Relaxed point defects in W3Ti22Sc7TaN33 (Cm)

Each is one defect in a periodic cell, named by the atoms that it adds and removes. Nearby atoms may have rearranged, and its site needn't be the most stable one. Unless it was free, the lattice is the bulk crystal's, which may come from another functional.

One N vacancy (N32Sc7TaTi22W3), relaxed in r2SCAN:
65
Lattice="0 9.0882 0 -0.5474 0 9.0924 7.9272 -4.5441 0.0013" pbc="T T T"
N 7.919 -1.501 0.014
N 7.919 1.501 0.014
Ti 6.497 -3.033 0.431
Ti 6.497 3.033 0.431
Ti 6.483 0 0.463
N 5.042 4.544 0.804
N 5.037 -1.489 0.866
N 5.037 1.489 0.866
Ti 3.549 0 1.238
Sc 3.519 3.04 1.236
Sc 3.519 6.048 1.236
N 2.016 1.491 1.607
N 2.016 7.597 1.607
N 1.98 4.544 1.663
W 0.515 0 1.881
Ti 0.55 3.026 2.043
Ti 0.55 6.062 2.043
N 7.051 -3.02 2.499
N 7.052 0 2.484
N 7.051 3.02 2.499
Ti 5.616 -1.53 2.879
Ti 5.616 1.53 2.879
Ti 5.643 4.544 2.868
N 4.164 0 3.246
N 4.163 3.062 3.334
N 4.163 6.026 3.334
Sc 2.624 -1.523 3.722
Sc 2.624 1.523 3.722
Ti 2.66 4.544 3.765
N 1.104 0 4.104
N 1.16 3.034 4.124
N 1.16 6.054 4.124
Ta -0.269 4.544 4.549
Ti 7.627 -3.045 4.563
Ti 7.627 3.045 4.563
N 6.194 -1.555 4.975
N 6.194 1.555 4.975
N 6.199 4.544 4.961
Sc 4.72 0 5.383
Ti 4.729 3.085 5.365
Ti 4.729 6.003 5.365
N 3.208 -1.543 5.798
N 3.208 1.543 5.798
N 3.26 4.544 5.808
Ti 1.8 3.078 6.195
Ti 1.8 6.01 6.195
Ti 1.708 0 6.293
N 0.32 1.521 6.565
N 0.297 4.544 6.627
N 0.32 7.567 6.565
Ti 6.794 4.544 7.032
Ti 6.821 -1.583 7.084
Ti 6.821 1.583 7.084
N 5.349 -3.049 7.436
N 5.349 3.049 7.436
N 5.401 0 7.481
Ti 3.956 4.544 7.82
Sc 3.856 -1.537 7.861
Sc 3.856 1.537 7.861
N 2.31 3.049 8.235
N 2.31 6.039 8.235
N 2.358 0 8.289
Ti 0.893 4.544 8.628
W 0.782 1.393 8.676
W 0.782 7.695 8.676
